Relaxed surfaces of Lu2Mg3Pb3 (P63/mcm)

Miller indices refer to the conventional cell with roughly a = 8.5 Å, c = 6.9 Å. A slab's termination, or an adsorbate's site, needn't be the most stable one. Unless it was free, the lattice is the bulk crystal's, which may come from another functional.

A (0001) slab (8 Lu, 12 Mg and 12 Pb atoms), relaxed in r2SCAN with the first 14 atoms held:
32
Lattice="8.4636 0 0 -4.2318 7.3297 0 0 0 28.989" pbc="T T F"
Mg 2.372 0 12.776
Pb 5.334 0 12.776
Mg -1.186 2.054 12.776
Pb 1.565 2.711 12.776
Pb -2.667 4.619 12.776
Mg 3.046 5.275 12.776
Lu 4.232 2.443 14.495
Lu 0 4.886 14.495
Pb 3.13 0 16.213
Mg 6.092 0 16.213
Mg 1.186 2.054 16.213
Pb -1.565 2.711 16.213
Pb 2.667 4.619 16.213
Mg -3.046 5.275 16.213
Lu 0 4.886 7.908
Pb 3.154 0.061 9.072
Pb 6.834 2.701 9.072
Pb 2.707 4.568 9.072
Mg 1.114 2.022 9.741
Mg -3.038 5.354 9.741
Mg 1.924 7.283 9.741
Lu 4.232 2.443 10.855
Lu 0 4.886 11.1
Lu 4.232 2.443 17.889
Lu 0 4.886 18.134
Mg 2.308 0.046 19.248
Mg 7.269 1.976 19.248
Mg 3.118 5.308 19.248
Pb 1.524 2.761 19.917
Pb -2.603 4.629 19.917
Pb 1.078 7.269 19.917
Lu 4.232 2.443 21.081

A (0001) slab (8 Lu, 12 Mg and 12 Pb atoms), relaxed in r2SCAN with the first 16 atoms held:
32
Lattice="8.4636 0 0 -4.2318 7.3297 0 0 0 27.2704" pbc="T T F"
Lu 4.232 2.443 11.057
Lu 0 4.886 11.057
Mg 2.372 0 12.776
Pb 5.334 0 12.776
Mg -1.186 2.054 12.776
Pb 1.565 2.711 12.776
Pb -2.667 4.619 12.776
Mg 3.046 5.275 12.776
Lu 4.232 2.443 14.495
Lu 0 4.886 14.495
Pb 3.13 0 16.213
Mg 6.092 0 16.213
Mg 1.186 2.054 16.213
Pb -1.565 2.711 16.213
Pb 2.667 4.619 16.213
Mg -3.046 5.275 16.213
Lu 4.232 2.443 7.815
Lu 0 4.886 7.815
Pb 3.082 0 8.991
Pb -1.541 2.669 8.991
Pb 2.691 4.661 8.991
Mg 6.109 0 9.794
Mg 1.177 2.039 9.794
Mg -3.054 5.29 9.794
Lu 4.232 2.443 18.032
Lu 0 4.886 18.032
Mg 2.396 0 19.422
Mg -1.198 2.075 19.422
Mg 3.034 5.255 19.422
Pb 5.378 0 19.495
Pb 1.543 2.672 19.495
Pb -2.689 4.657 19.495

A (10-12) slab (16 Lu, 24 Mg and 24 Pb atoms), relaxed in r2SCAN with the first 24 atoms held:
64
Lattice="8.4636 0 0 0 16.1913 0 0 0 26.878" pbc="T T F"
Lu 4.232 0.707 11.364
Lu 0 8.802 11.364
Mg 2.372 3.648 11.883
Pb 5.334 3.648 11.883
Mg 1.86 11.744 11.883
Pb 7.362 11.744 11.883
Lu 4.232 6.59 12.402
Lu 0 14.686 12.402
Mg 7.278 1.789 12.755
Mg 5.418 9.884 12.755
Pb 1.565 1.194 13.034
Pb 2.667 9.29 13.034
Pb 6.899 7.562 13.844
Pb 5.797 15.658 13.844
Mg 1.186 6.968 14.123
Mg 3.046 15.063 14.123
Lu 4.232 2.166 14.476
Lu 0 10.262 14.476
Pb 3.13 5.108 14.995
Mg 6.092 5.108 14.995
Pb 1.102 13.204 14.995
Mg 6.604 13.204 14.995
Lu 4.232 8.05 15.514
Lu 0 16.145 15.514
Pb 6.882 4.816 7.602
Pb 5.814 12.912 7.602
Lu 8.432 7.328 8.33
Lu 4.263 15.423 8.33
Pb 3.279 2.105 8.439
Pb 0.952 10.2 8.439
Mg 0.961 3.883 8.68
Mg 3.27 11.979 8.68
Mg 6.384 2.403 9.193
Lu 4.302 4.945 9.242
Mg 6.312 10.499 9.193
Lu 8.393 13.04 9.242
Pb 5.778 7.718 9.832
Pb 6.917 15.814 9.832
Mg 1.104 0.856 10.013
Mg 3.127 8.952 10.013
Pb 1.722 6.172 10.557
Pb 2.51 14.268 10.557
Mg 7.362 5.395 10.839
Mg 5.333 13.49 10.839
Mg 1.101 3.362 16.039
Mg 3.131 11.457 16.039
Pb 6.742 2.584 16.321
Pb 5.954 10.68 16.321
Mg 7.359 7.9 16.865
Mg 5.336 15.996 16.865
Pb 2.685 1.038 17.046
Pb 1.547 9.134 17.046
Lu 4.162 3.812 17.636
Lu 0.07 11.907 17.636
Mg 2.08 6.353 17.685
Mg 2.152 14.449 17.685
Mg 7.502 4.873 18.198
Mg 5.193 12.969 18.198
Pb 5.184 6.652 18.439
Pb 7.511 14.747 18.439
Lu 0.031 1.429 18.548
Lu 4.2 9.524 18.548
Pb 1.582 3.94 19.276
Pb 2.65 12.036 19.276

A (10-10) slab (8 Lu, 12 Mg and 12 Pb atoms), relaxed in r2SCAN with the first 10 atoms held:
32
Lattice="6.8745 0 0 0 8.4636 0 0 0 27.8452" pbc="T T F"
Pb 1.719 2.667 12.239
Pb 5.156 5.797 12.239
Lu 0 0 12.506
Lu 3.437 0 12.506
Mg 5.156 3.046 12.895
Mg 1.719 5.418 12.895
Pb 5.156 1.102 14.95
Mg 1.719 1.86 14.95
Mg 5.156 6.604 14.95
Pb 1.719 7.362 14.95
Pb 1.719 3.051 7.333
Pb 5.156 5.413 7.333
Mg 5.156 2.565 7.648
Mg 1.719 5.898 7.648
Mg 1.719 1.274 9.636
Mg 5.156 7.19 9.636
Lu 0 4.232 10.027
Lu 3.437 4.232 10.027
Pb 5.156 1.528 10.309
Pb 1.719 6.936 10.309
Mg 5.156 2.969 17.081
Mg 1.719 5.495 17.081
Lu 0 0 17.447
Lu 3.437 0 17.447
Pb 1.719 2.669 17.619
Pb 5.156 5.794 17.619
Lu 0 4.232 19.691
Lu 3.437 4.232 19.691
Pb 5.156 1.62 19.863
Pb 1.719 6.843 19.863
Mg 1.719 1.325 20.27
Mg 5.156 7.139 20.27

A (10-13) slab (20 Lu, 30 Mg and 30 Pb atoms), relaxed in r2SCAN with the first 32 atoms held:
80
Lattice="8.4636 0 0 4.2318 23.0387 0 0 0 26.9046" pbc="T T F"
Mg 7.278 14.595 11.331
Pb 10.029 13.969 11.527
Lu 4.232 19.4 11.63
Pb 3.13 1.538 11.812
Mg 6.092 1.538 11.812
Lu 8.464 6.715 11.994
Pb 5.797 12.147 12.097
Mg 3.046 11.521 12.293
Mg 5.418 22.616 12.425
Pb 11.13 21.99 12.621
Lu 4.232 4.383 12.723
Mg 6.604 9.56 12.906
Pb 9.565 9.56 12.906
Lu 4.232 14.737 13.088
Pb 6.899 20.169 13.19
Mg 9.65 19.542 13.386
Mg 3.046 7.599 13.518
Pb 5.797 6.973 13.714
Lu 8.464 12.405 13.817
Mg 6.092 17.581 13.999
Pb 11.594 17.581 13.999
Lu 8.464 22.758 14.181
Pb 1.565 5.151 14.284
Mg 7.278 4.525 14.48
Mg 9.65 15.621 14.612
Pb 6.899 14.994 14.808
Lu 4.232 20.426 14.91
Mg 2.372 2.564 15.093
Pb 5.334 2.564 15.093
Lu 8.464 7.741 15.275
Pb 2.667 13.173 15.377
Mg 5.418 12.546 15.573
Pb 1.607 3.284 7.791
Lu 8.434 20.781 7.9
Pb 5.247 0.509 8.191
Mg 7.563 2.184 8.756
Lu 8.464 5.668 8.804
Pb 2.627 11.3 8.878
Mg 2.152 0.606 8.988
Pb 5.755 20.798 9.189
Pb 7.502 8.52 9.306
Lu 4.191 3.163 9.4
Mg 11.532 21.871 9.535
Pb 10.105 19.13 9.702
Mg 5.163 10.238 9.776
Lu 4.17 13.675 9.921
Mg 2.145 8.694 10.075
Pb 2.684 5.826 10.262
Lu 8.506 11.233 10.491
Pb 5.277 16.491 10.49
Mg 7.347 18.557 10.524
Mg 5.322 7.049 10.667
Pb 6.745 4.224 10.857
Lu 8.441 21.767 10.946
Mg 10.761 16.731 11.107
Mg 1.111 3.516 11.28
Mg 7.352 0.587 15.625
Mg 1.935 10.41 15.798
Lu 4.255 5.374 15.958
Pb 5.95 22.918 16.048
Mg 7.373 20.093 16.238
Mg 5.349 8.584 16.38
Pb 7.418 10.65 16.415
Lu 4.19 15.908 16.414
Pb 10.012 21.315 16.643
Mg 10.55 18.447 16.83
Lu 8.525 13.466 16.984
Mg 7.533 16.903 17.129
Pb 2.59 8.012 17.202
Mg 1.163 5.27 17.369
Lu 4.273 0.94 17.505
Pb 5.193 18.621 17.599
Pb 6.94 6.343 17.715
Mg 6.312 3.497 17.917
Pb 10.069 15.841 18.026
Mg 0.901 1.918 18.148
Lu 4.232 21.473 18.101
Pb 3.217 3.594 18.713
Lu 4.261 6.36 19.005
Pb 6.857 0.818 19.114

A (30-34) slab (32 Lu, 48 Mg and 48 Pb atoms), relaxed in r2SCAN with the first 48 atoms held:
128
Lattice="8.4636 0 0 0 35.8458 0 0 0 26.4855" pbc="T T F"
Mg 5.418 11.236 11.837
Mg 3.046 29.159 11.837
Pb 5.797 17.111 11.907
Pb 2.667 35.034 11.907
Lu 4.232 1.957 12.061
Mg 2.372 4.944 12.061
Pb 5.334 4.944 12.061
Lu 4.232 7.931 12.061
Lu 4.232 19.88 12.061
Pb 3.13 22.867 12.061
Mg 6.092 22.867 12.061
Lu 4.232 25.854 12.061
Pb 2.667 10.7 12.215
Pb 5.797 28.622 12.215
Mg 3.046 16.574 12.285
Mg 5.418 34.497 12.285
Mg 7.278 3.264 13.243
Mg 1.186 21.187 13.243
Pb 6.899 9.139 13.313
Pb 1.565 27.062 13.313
Lu 0 11.907 13.467
Pb 1.102 14.894 13.467
Mg 6.604 14.894 13.467
Lu 0 17.881 13.467
Lu 0 29.83 13.467
Mg 1.86 32.817 13.467
Pb 7.362 32.817 13.467
Lu 0 35.804 13.467
Pb 1.565 2.727 13.62
Pb 6.899 20.65 13.62
Mg 1.186 8.602 13.69
Mg 7.278 26.525 13.69
Mg 3.046 13.214 14.648
Mg 5.418 31.137 14.648
Pb 5.797 1.166 14.718
Pb 2.667 19.089 14.718
Lu 4.232 3.934 14.872
Pb 3.13 6.922 14.872
Mg 6.092 6.922 14.872
Lu 4.232 9.909 14.872
Lu 4.232 21.857 14.872
Mg 2.372 24.844 14.872
Pb 5.334 24.844 14.872
Lu 4.232 27.832 14.872
Pb 5.797 12.677 15.026
Pb 2.667 30.6 15.026
Mg 3.046 0.629 15.096
Mg 5.418 18.552 15.096
Pb 0.917 10.737 7.388
Pb 6.926 5.22 7.596
Pb 1.562 23.204 7.587
Pb 7.503 28.83 7.564
Pb 1.633 34.447 7.817
Lu 8.266 7.951 7.896
Lu 0.152 25.922 7.908
Lu 8.388 31.857 7.908
Lu 0.203 13.712 7.991
Pb 6.856 16.267 7.956
Mg 7.404 35.262 8.098
Mg 6.656 11.082 8.35
Mg 1.845 29.058 8.388
Mg 7.486 22.482 8.726
Mg 0.989 4.555 8.791
Pb 2.627 15.222 8.895
Pb 5.763 33.011 8.903
Pb 3.288 2.836 9.044
Pb 5.204 20.764 9.087
Lu 4.313 5.768 9.199
Lu 4.374 17.707 9.195
Lu 4.169 23.666 9.206
Lu 4.156 35.684 9.209
Mg 2.978 9.816 9.265
Mg 5.491 27.536 9.253
Pb 5.651 8.642 9.361
Pb 2.782 26.557 9.355
Mg 6.282 3.202 9.507
Mg 2.152 21.13 9.52
Mg 7.366 18.894 9.671
Mg 3.049 32.664 9.764
Mg 1.199 1.044 9.968
Mg 5.256 14.649 10.038
Mg 6.536 30.534 10.177
Pb 1.672 7.154 10.28
Pb 6.808 25.044 10.282
Mg 7.302 6.418 10.602
Lu 8.446 15.872 10.627
Mg 1.172 24.336 10.589
Lu 0.01 9.841 10.706
Pb 7.435 12.853 10.678
Lu 0.021 27.724 10.738
Pb 1.062 30.807 10.683
Lu 0.001 33.705 10.735
Pb 6.889 0.749 10.806
Pb 1.576 18.661 10.833
Mg 2.109 13.254 10.969
Mg 1.196 5.046 15.759
Mg 2.001 16.619 16.007
Mg 7.268 23.068 15.984
Mg 6.454 34.518 15.975
Pb 6.957 29.105 16.147
Mg 7.199 10.148 16.224
Pb 1.431 11.183 16.203
Lu 0.177 2.049 16.339
Lu 0.023 14.027 16.279
Lu 8.294 19.967 16.343
Mg 1.191 28.025 16.255
Lu 8.426 31.941 16.274
Pb 7.455 16.966 16.49
Pb 1.015 34.891 16.481
Pb 6.965 4.733 16.644
Mg 5.149 15.222 16.629
Mg 3.325 33.156 16.632
Pb 1.567 22.61 16.718
Mg 2.365 8.691 17.203
Mg 6.524 26.421 17.191
Mg 5.278 2.452 17.455
Mg 3.229 20.268 17.474
Lu 4.351 29.83 17.544
Lu 4.381 5.963 17.601
Lu 4.09 11.862 17.562
Lu 4.198 23.878 17.601
Pb 2.626 3.389 17.775
Pb 2.648 14.515 17.847
Pb 5.859 21.237 17.793
Mg 0.899 25.271 17.793
Pb 5.823 32.452 17.863
Pb 5.179 8.979 17.99
Pb 3.416 26.903 17.966
